Relaxed structures from a DFT study of randomly placed Mo atoms on Al sites in Al8Mo3 (C2/m); 6.1 per 100 lattice sites, or 8% of the Al sites

They can include metastable forms, forms that only their symmetry keeps from distorting, and reference structures, such as a clean host or a free molecule. Many lattices were held, and may come from another functional. Learned potentials proposed many of the starting structures, and made any amorphous part.

A periodic cell (132 Al and 66 Mo atoms), relaxed in PBEsol with the lattice free:
198
Lattice="-2.5859 -8.9181 -9.9244 -13.8684 5.3675 0.1608 2.0162 10.7096 -9.9849" pbc="T T T"
Mo -9.924 5.376 -19.572
Al -3.252 1.914 -18.972
Al -8 3.738 -18.824
Al -12.604 5.362 -18.764
Al -5.974 2.011 -18.052
Al -6.042 5.39 -18.081
Al -1.272 0.122 -17.974
Al -10.579 7.294 -17.994
Al -10.582 3.67 -17.793
Al -4.07 0.174 -17.128
Al -4.113 3.683 -17.111
Al -13.347 7.379 -17.084
Al -8.697 1.835 -17.034
Mo -8.656 5.45 -16.748
Mo -13.161 3.652 -16.612
Mo -2.213 1.957 -16.43
Mo -2.292 5.373 -16.281
Mo -11.51 5.557 -16.263
Mo -6.881 3.679 -16.245
Mo -6.862 7.145 -16.244
Mo -11.395 9.05 -16.242
Al -0.375 3.624 -15.36
Al -4.881 -1.588 -15.332
Al -4.966 1.865 -15.24
Al -9.593 3.544 -15.173
Al -4.968 5.38 -15.183
Al -14.217 5.626 -15.175
Al -9.56 7.367 -15.155
Al -7.461 -1.697 -14.464
Al -2.915 0.156 -14.477
Al -7.529 1.779 -14.379
Al -2.98 3.582 -14.411
Al -2.994 7.22 -14.446
Al -7.45 9.042 -14.365
Al -12.206 10.726 -14.359
Al -12.107 3.661 -14.257
Al -12.183 7.312 -14.305
Al -7.535 5.442 -14.247
Mo -1.028 5.38 -13.472
Mo -10.246 -1.865 -13.305
Mo -5.65 0.043 -13.278
Mo -10.267 1.795 -13.285
Mo -1.035 1.919 -13.344
Mo -14.848 3.655 -13.339
Mo -10.282 5.453 -13.275
Mo -14.775 -0.079 -13.234
Mo -5.731 3.601 -13.221
Mo -5.708 7.199 -13.199
Mo -10.287 9.079 -13.213
Al -3.721 -1.732 -12.708
Mo 0.708 7.138 -12.737
Mo -8.581 10.998 -12.707
Al -8.369 -0.038 -12.605
Al -12.928 1.778 -12.637
Al -3.753 1.853 -12.552
Al -8.383 3.579 -12.57
Al -3.856 5.391 -12.612
Al -13.003 5.483 -12.524
Al -8.404 7.262 -12.5
Al -3.803 8.952 -12.546
Al -12.997 9.067 -12.414
Al -1.737 -3.563 -11.854
Al -6.436 -1.836 -11.768
Al -11.076 -0.077 -11.737
Al -1.84 0.063 -11.747
Al -11.046 3.622 -11.666
Mo -1.862 3.851 -11.71
Al -6.635 9.141 -11.664
Al -6.461 1.773 -11.602
Al -6.489 5.398 -11.568
Al -1.876 7.03 -11.605
Al -11.086 7.262 -11.558
Al -11.213 14.028 -11.579
Al -11.149 11.027 -11.524
Al -4.425 -3.614 -10.952
Al -9.128 -1.926 -10.831
Mo -13.672 -0.031 -10.82
Al -4.49 -0.044 -10.775
Al -9.103 1.75 -10.782
Al -13.723 3.565 -10.81
Al -4.557 10.878 -10.804
Al -4.483 3.596 -10.734
Al -9.131 5.389 -10.731
Al 0.119 5.458 -10.733
Al -13.815 7.236 -10.654
Al -4.568 7.201 -10.706
Al 0.08 8.864 -10.749
Al -9.186 9.174 -10.701
Al -9.108 12.528 -10.612
Mo -2.515 -5.353 -10.178
Mo -7.173 -3.693 -10.111
Mo -2.56 -1.837 -10.101
Mo -11.778 1.748 -10.059
Mo -11.788 -1.866 -10.027
Mo -7.197 -0.087 -9.906
Mo -7.218 3.565 -9.865
Mo -11.824 5.364 -9.889
Mo -7.252 7.203 -9.856
Mo -2.657 9.019 -9.88
Mo -2.619 1.763 -9.848
Mo -2.687 5.384 -9.723
Mo -11.872 8.991 -9.723
Mo -7.262 10.822 -9.74
Mo -11.959 12.542 -9.502
Al -5.297 -5.302 -9.053
Al -5.293 -1.967 -9.068
Al -9.869 -0.071 -9.056
Al -0.679 -0.129 -9.119
Al -9.978 -3.712 -8.969
Al -14.558 -1.713 -8.996
Al -14.527 1.74 -8.995
Al -5.269 1.782 -8.976
Al -9.907 3.527 -8.992
Al -0.741 3.607 -9.017
Al -9.927 7.181 -8.986
Al -5.338 9.069 -9.01
Al -5.312 5.318 -8.933
Al -0.75 7.191 -8.903
Al -10.027 10.838 -8.789
Al -7.973 -2.014 -8.165
Al -3.236 -0.24 -8.152
Al -12.62 -0.019 -8.189
Al -12.559 3.423 -8.157
Mo -3.338 -6.8 -8.108
Al -3.182 -3.719 -8.128
Al -7.823 1.76 -8.076
Al -12.625 7.109 -8.074
Al -3.389 7.259 -8.1
Al -8.024 8.973 -8.11
Al -3.269 3.535 -7.964
Al -7.839 5.318 -8.041
Al -12.585 10.741 -7.81
Al -6.063 -0.17 -7.285
Al -1.46 1.626 -7.25
Mo -1.212 -1.973 -7.191
Al -10.678 -1.796 -7.198
Al -10.649 1.703 -7.194
Al -10.645 5.341 -7.2
Al -6.066 7.257 -7.21
Al -6.141 -3.632 -7.094
Al -1.481 5.398 -7.104
Al -10.718 8.862 -7.082
Mo -15.192 -0.006 -7.025
Mo -5.857 3.523 -6.896
Mo -8.759 -0.098 -6.582
Mo -4.256 -1.908 -6.489
Mo -4.145 1.624 -6.504
Mo -8.78 3.531 -6.475
Mo -13.349 5.233 -6.458
Mo -4.187 5.424 -6.467
Mo -8.786 7.139 -6.51
Mo 0.387 7.274 -6.479
Mo -4.186 9.043 -6.501
Mo 0.354 3.438 -6.448
Mo -8.86 10.667 -6.366
Mo -13.261 1.729 -6.258
Al -2.389 -0.246 -5.459
Al -2.385 -3.544 -5.417
Al -6.876 1.541 -5.421
Al -11.432 3.61 -5.381
Al -6.899 5.508 -5.401
Al -6.964 -1.778 -5.312
Al -11.447 -0.066 -5.343
Mo -2.135 3.435 -5.335
Al -11.516 7.01 -5.289
Al -6.948 8.897 -5.314
Al -11.587 10.61 -5.234
Al -0.254 1.538 -4.587
Al -9.394 1.705 -4.603
Al -0.304 5.427 -4.606
Al -4.924 -0.145 -4.523
Al -4.804 3.515 -4.536
Al -9.441 5.305 -4.525
Al -9.517 8.8 -4.472
Al -14.192 3.557 -4.436
Mo -7.462 3.519 -3.712
Mo -2.953 1.692 -3.585
Mo -12.391 1.808 -3.617
Mo -2.963 5.308 -3.599
Mo -7.622 0.039 -3.38
Mo -3.104 -1.858 -3.337
Mo -12.308 5.208 -3.321
Al -5.724 1.751 -2.791
Al -1.066 3.499 -2.816
Al -5.744 5.287 -2.787
Al -1.135 -0.135 -2.662
Al -10.449 3.428 -2.745
Al -10.339 6.963 -2.657
Al -3.809 3.503 -1.93
Al -3.845 0.003 -1.755
Al -8.43 4.995 -1.759
Al -8.522 1.978 -1.726
Al -13.024 7.036 -1.683
Al -1.84 1.79 -0.914
Mo -6.431 3.464 -0.857
Al -11.172 5.196 -0.781
Mo -4.578 1.862 -0.097
Mo -13.866 5.36 0.127

A periodic cell (132 Al and 66 Mo atoms), relaxed in PBEsol with the lattice free:
198
Lattice="-7.2125 -7.1764 -9.8608 -9.223 10.7413 0.1139 6.6348 8.9466 -9.9982" pbc="T T T"
Mo -0.655 1.804 -19.686
Al -3.292 5.312 -18.934
Al -7.9 10.832 -18.876
Al -1.335 3.559 -17.979
Al -5.938 5.35 -18.046
Al -5.907 8.988 -18.042
Al -10.551 10.715 -17.924
Al -4.053 3.506 -17.104
Al -4.006 7.169 -17.137
Al -8.601 8.972 -17.065
Al -8.65 12.548 -16.905
Mo -2.171 1.745 -16.393
Mo -2.202 5.322 -16.384
Mo -6.705 7.149 -16.403
Mo -6.744 3.561 -16.347
Mo -11.341 8.907 -16.31
Mo -6.734 10.713 -16.323
Al -4.868 5.346 -15.387
Al -4.929 1.69 -15.261
Al -9.511 7.209 -15.278
Al -0.303 7.165 -15.301
Al -4.818 8.987 -15.323
Mo -0.231 3.657 -15.159
Al -9.514 10.7 -15.179
Al -4.841 12.535 -15.244
Mo 1.724 5.283 -14.608
Al -2.894 3.484 -14.467
Al -2.837 7.216 -14.498
Al -2.881 -0.008 -14.43
Al -7.519 1.682 -14.394
Mo -7.494 5.494 -14.397
Al -7.433 8.939 -14.409
Al -2.829 10.739 -14.446
Al -7.449 12.546 -14.372
Al -12.098 7.142 -14.348
Mo -1.014 5.306 -13.456
Mo -5.549 7.175 -13.509
Mo -1.01 1.82 -13.356
Mo -5.697 3.577 -13.367
Mo -10.17 5.345 -13.405
Mo -1.026 8.929 -13.286
Mo -5.517 10.716 -13.297
Mo -1.006 12.526 -13.279
Mo -5.61 14.388 -13.279
Mo -5.653 -0.018 -13.241
Mo -10.26 8.93 -13.198
Mo -3.941 5.381 -12.82
Mo -8.483 7.125 -12.673
Al 0.824 7.108 -12.737
Al -3.688 8.881 -12.658
Al -3.749 -1.805 -12.607
Al -3.772 1.77 -12.573
Al -8.351 3.58 -12.616
Al 0.916 3.601 -12.632
Mo -13.113 5.181 -12.596
Al 0.837 10.707 -12.617
Al -3.714 12.545 -12.615
Al -3.691 16.167 -12.593
Al -8.376 -0.027 -12.518
Al -8.337 10.718 -12.534
Al 2.757 5.52 -11.791
Mo 2.753 8.839 -11.812
Al -1.816 0.038 -11.665
Al -1.966 3.675 -11.692
Al -6.547 5.484 -11.694
Al -1.956 7.003 -11.731
Al -6.555 8.794 -11.673
Al -1.966 10.719 -11.701
Al -6.422 12.498 -11.659
Al -1.833 14.351 -11.677
Al -6.392 -1.837 -11.561
Al -6.475 1.798 -11.613
Al -11.082 3.686 -11.636
Al -11.151 6.986 -11.624
Al 4.748 7.216 -10.864
Mo -4.658 10.634 -10.894
Al -4.504 -3.7 -10.797
Al 0.151 1.817 -10.837
Al -4.546 3.681 -10.782
Al 0.09 5.354 -10.801
Al -4.546 7.08 -10.795
Al 0.097 8.876 -10.811
Al 0.109 12.517 -10.804
Al -4.493 14.372 -10.801
Al -9.135 -1.828 -10.711
Al -4.498 -0.032 -10.724
Al -9.117 1.825 -10.734
Mo -13.597 3.755 -10.652
Al -9.125 5.398 -10.704
Al -9.139 8.906 -10.673
Mo -7.146 14.351 -9.983
Mo -2.631 1.812 -9.915
Mo -11.797 8.915 -9.893
Mo -2.596 8.894 -9.923
Mo 1.962 10.7 -9.867
Mo -2.568 12.557 -9.911
Mo -2.572 16.157 -9.896
Mo -7.253 -3.644 -9.848
Mo -11.812 -1.794 -9.812
Mo -7.194 -0.007 -9.816
Mo -11.803 1.812 -9.85
Mo -7.224 3.582 -9.83
Mo -2.652 5.35 -9.774
Mo 1.943 7.114 -9.827
Mo -7.226 10.755 -9.782
Mo -7.285 7.128 -9.725
Mo -11.835 5.362 -9.632
Al 3.872 8.906 -9.057
Al -5.286 12.523 -9.069
Mo -5.283 -1.905 -8.953
Al -9.898 0.013 -8.953
Al -5.281 1.834 -8.968
Al -0.728 3.505 -9.007
Al -0.713 7.115 -9.003
Al -5.352 8.905 -9.002
Al -0.69 10.702 -9.033
Al -0.663 14.345 -9.04
Al -5.317 16.128 -8.996
Al -9.905 3.589 -8.92
Al -5.328 5.347 -8.929
Al -9.943 7.147 -8.904
Al -9.897 10.832 -8.913
Al -14.548 5.333 -8.793
Al 1.244 5.208 -8.154
Al -3.435 10.722 -8.247
Al -3.32 14.337 -8.162
Al -3.326 -0.05 -8.108
Al -7.922 1.799 -8.057
Al -3.361 7.161 -8.097
Al 1.233 8.909 -8.115
Al -7.976 8.963 -8.05
Al -7.902 -1.845 -8.047
Al -12.569 3.549 -7.965
Al -3.251 3.513 -8.016
Al -7.951 5.349 -8.023
Al -12.568 7.225 -8.003
Mo -7.876 12.676 -7.99
Al -6.061 -0.018 -7.162
Al 3.152 7.105 -7.219
Al -1.446 8.92 -7.172
Al -6.027 10.744 -7.154
Al -1.419 12.515 -7.205
Al -6.086 -3.629 -7.098
Al -10.625 1.805 -7.076
Al -6.05 3.583 -7.066
Al -10.639 5.342 -7.065
Al -1.463 5.366 -7.148
Al -6.04 7.149 -7.13
Al -10.653 8.962 -7.085
Al -5.971 14.344 -7.121
Mo -1.274 1.801 -7.005
Mo -8.752 -0.017 -6.457
Mo -4.163 5.369 -6.457
Mo 0.453 7.099 -6.514
Mo -4.137 8.965 -6.486
Mo -4.104 12.539 -6.508
Mo -4.247 -1.842 -6.353
Mo -4.21 1.778 -6.424
Mo -8.738 3.567 -6.413
Mo -8.761 7.166 -6.423
Mo -8.74 10.755 -6.358
Mo 0.399 3.575 -6.337
Mo -13.314 5.368 -6.317
Al -2.378 -0.018 -5.404
Al 2.289 5.399 -5.352
Al -2.237 10.693 -5.371
Al -6.914 1.779 -5.292
Al -2.377 3.64 -5.31
Al -6.909 5.404 -5.269
Al -11.454 7.127 -5.266
Al -2.336 7.141 -5.331
Al -6.879 8.856 -5.327
Al -6.873 12.569 -5.328
Al -4.799 10.715 -4.569
Al -4.957 0.036 -4.495
Al -0.325 1.782 -4.469
Al -4.93 3.589 -4.463
Al -0.313 5.43 -4.476
Al -4.878 7.171 -4.463
Al -9.486 8.888 -4.452
Al -9.46 5.38 -4.417
Mo -7.676 10.717 -3.599
Mo -3 -1.748 -3.523
Mo -3.038 1.721 -3.426
Mo 1.545 3.542 -3.444
Mo -3.022 8.949 -3.368
Mo -3.064 5.352 -3.314
Mo -7.652 7.212 -3.279
Al -1.131 -0.04 -2.768
Al -1.163 3.556 -2.668
Al -5.746 9.051 -2.662
Al -5.766 5.383 -2.649
Al 0.776 1.648 -1.738
Al -3.877 3.493 -1.716
Al -3.88 7.182 -1.743
Al -8.339 9.172 -1.605
Al -1.948 1.694 -0.862
Al -6.523 7.223 -0.822

A periodic cell (132 Al and 66 Mo atoms), relaxed in PBEsol with the lattice free:
198
Lattice="-2.6011 -8.9214 -9.911 -13.8465 5.3629 0.1391 6.6213 8.9328 -10.018" pbc="T T T"
Mo -0.616 1.755 -19.814
Al 3.29 1.828 -18.252
Al -1.244 3.589 -18.064
Al -5.941 5.339 -18.081
Al 0.578 1.776 -17.255
Al -8.65 5.299 -17.18
Al -4.047 3.558 -17.118
Mo 2.498 -0.044 -16.532
Mo -2.168 1.756 -16.468
Mo -6.757 3.541 -16.451
Mo 2.421 3.537 -16.455
Mo -6.75 7.139 -16.49
Mo -2.172 5.358 -16.442
Mo -11.446 1.836 -16.155
Al -0.345 -0.039 -15.429
Al -0.308 3.613 -15.376
Al -9.438 7.111 -15.401
Al -4.941 1.782 -15.294
Al -9.473 3.557 -15.28
Al -4.915 5.341 -15.311
Al -0.306 -3.528 -15.241
Al -4.952 -1.731 -15.203
Al -9.571 0.09 -15.191
Mo 1.667 1.658 -14.681
Mo 1.688 -1.621 -14.6
Al -2.904 0.02 -14.491
Al -2.896 3.579 -14.501
Al -7.461 5.347 -14.484
Al 1.69 5.295 -14.502
Al -2.913 7.111 -14.484
Al -7.445 8.916 -14.535
Al -2.892 -3.499 -14.419
Al -7.5 1.816 -14.412
Al -7.538 -1.64 -14.299
Al -12.154 0.022 -14.285
Mo 3.573 3.451 -13.655
Mo -0.965 1.79 -13.571
Mo -10.264 5.424 -13.454
Mo -5.619 7.114 -13.351
Mo -1.035 -5.331 -13.298
Mo -5.662 -3.536 -13.294
Mo -1.018 -1.674 -13.333
Mo -5.728 0.024 -13.264
Mo -5.665 3.565 -13.276
Mo -1.042 5.261 -13.315
Mo -10.266 -1.762 -13.228
Mo -10.307 1.9 -13.229
Al 0.899 0.125 -12.666
Al -3.861 1.764 -12.666
Al 0.871 3.467 -12.749
Al 0.88 7.094 -12.699
Al -8.349 7.164 -12.687
Al -3.741 8.898 -12.684
Al -8.377 10.582 -12.687
Al -3.744 -1.683 -12.599
Al -8.382 3.646 -12.605
Al -3.738 5.312 -12.65
Al -8.339 -3.544 -12.496
Al -13 -1.767 -12.497
Al -8.406 0.081 -12.517
Al -12.972 1.906 -12.536
Mo -1.836 0.31 -11.754
Al 2.812 5.149 -11.759
Al -1.83 7.103 -11.755
Al -6.45 8.884 -11.762
Al -1.803 -3.503 -11.715
Mo 2.823 1.933 -11.73
Al -1.858 3.368 -11.706
Al -6.461 5.382 -11.67
Al -11.083 -3.566 -11.569
Al -11.117 0.065 -11.596
Al -6.503 1.822 -11.601
Al -11.118 3.782 -11.598
Al -6.364 -5.368 -11.545
Al -6.378 -1.761 -11.536
Al 4.703 7.056 -10.97
Al 0.097 5.282 -10.851
Al -4.442 -3.543 -10.786
Al 0.102 -1.637 -10.803
Al 0.146 1.778 -10.751
Al -4.5 3.594 -10.766
Al -9.165 5.509 -10.752
Al -4.453 7.125 -10.812
Al 0.116 8.896 -10.827
Al -4.49 10.681 -10.842
Al -9.127 -5.369 -10.712
Al -9.151 -1.746 -10.712
Al -13.739 0.03 -10.715
Al -4.515 0.011 -10.695
Al -9.171 1.886 -10.716
Mo -9.096 8.917 -10.705
Mo -2.504 -5.365 -10.06
Mo -7.095 10.664 -10.089
Mo -2.514 -1.702 -10.019
Mo -2.557 5.343 -10.031
Mo 2.006 7.104 -9.961
Mo -2.563 8.885 -9.972
Mo -7.291 -3.556 -9.88
Mo -7.164 7.173 -9.911
Mo -2.598 12.48 -9.929
Mo -7.229 14.235 -9.908
Mo -11.829 -1.776 -9.827
Mo -7.262 0.058 -9.823
Mo 1.993 0.079 -9.78
Mo -11.812 1.869 -9.812
Mo -7.241 3.653 -9.843
Mo -2.698 1.836 -9.715
Mo 1.882 3.528 -9.749
Mo 3.83 5.165 -9.221
Al -0.695 -3.528 -9.107
Al -0.731 7.097 -9.07
Al 3.953 8.867 -9.131
Al -5.325 12.433 -9.071
Al -14.539 -1.789 -8.963
Al -0.759 0.046 -8.986
Al -0.752 3.602 -8.989
Al -5.354 5.424 -9.003
Al -5.261 8.881 -9.023
Al -0.699 10.693 -9.046
Mo -5.183 -5.225 -8.91
Al -9.914 -3.573 -8.932
Mo -5.253 -1.91 -8.945
Al -9.921 0.038 -8.94
Al -5.312 1.856 -8.938
Al -9.937 3.676 -8.918
Al -9.94 7.235 -8.859
Al -3.352 -3.511 -8.164
Al 1.249 8.885 -8.203
Al -3.339 10.653 -8.165
Al -8.058 12.272 -8.233
Al -7.897 -1.79 -8.053
Al -3.44 -0.103 -8.128
Al -12.565 0.025 -8.083
Al -7.978 1.848 -8.071
Al -3.386 3.778 -8.05
Al 1.256 5.371 -8.115
Al -8.024 9.041 -8.095
Al 1.215 1.792 -8.003
Al -12.594 3.623 -8.006
Al -7.933 5.463 -8.023
Mo -3.396 6.906 -8.039
Al -1.424 -5.341 -7.288
Al 3.189 7.058 -7.314
Al -1.444 -1.799 -7.217
Al -6.082 -0.03 -7.201
Al -1.499 1.841 -7.166
Al -1.489 8.857 -7.23
Al -6.051 10.69 -7.19
Al -6.064 -3.536 -7.103
Al -10.668 -1.783 -7.103
Al -10.67 1.818 -7.099
Al -6.097 3.628 -7.089
Al 3.144 3.627 -7.115
Al -1.407 5.43 -7.106
Al -6.111 7.219 -7.106
Al -10.67 5.405 -7.041
Mo 0.399 3.626 -6.455
Mo 0.465 7.169 -6.505
Mo -4.171 8.906 -6.475
Mo -8.784 0.018 -6.45
Mo 0.409 -0.002 -6.429
Mo -13.375 1.801 -6.449
Mo -4.166 1.808 -6.419
Mo -8.749 3.628 -6.39
Mo -8.785 7.164 -6.306
Mo -4.225 -1.735 -6.242
Mo -4.331 5.404 -6.234
Al -2.308 -3.614 -5.442
Al -2.31 0.001 -5.439
Al -6.983 -1.835 -5.27
Al -11.517 -0.009 -5.308
Al -6.992 1.806 -5.334
Al -11.527 3.551 -5.261
Al -2.325 3.631 -5.324
Mo -6.837 5.42 -5.152
Al -11.538 7.191 -5.205
Al -0.238 -1.916 -4.584
Mo -5.043 0.061 -4.62
Al -9.53 1.764 -4.457
Al -0.253 1.859 -4.542
Al -4.95 3.52 -4.41
Al -9.547 5.375 -4.424
Mo -3.067 -1.85 -3.505
Mo -3.053 1.786 -3.475
Mo -7.659 3.614 -3.352
Mo -7.624 -0.011 -3.342
Mo -12.229 1.763 -3.328
Mo -12.226 5.349 -3.321
Mo -1.348 -0.032 -2.951
Al -1.149 3.611 -2.727
Al -5.759 1.771 -2.614
Al -10.38 3.553 -2.639
Al 0.636 1.704 -1.878
Al -3.902 -0.031 -1.786
Al -13.212 3.594 -1.789
Al -8.489 1.777 -1.713
Al -1.903 1.753 -0.869
Al -11.138 5.32 -0.804
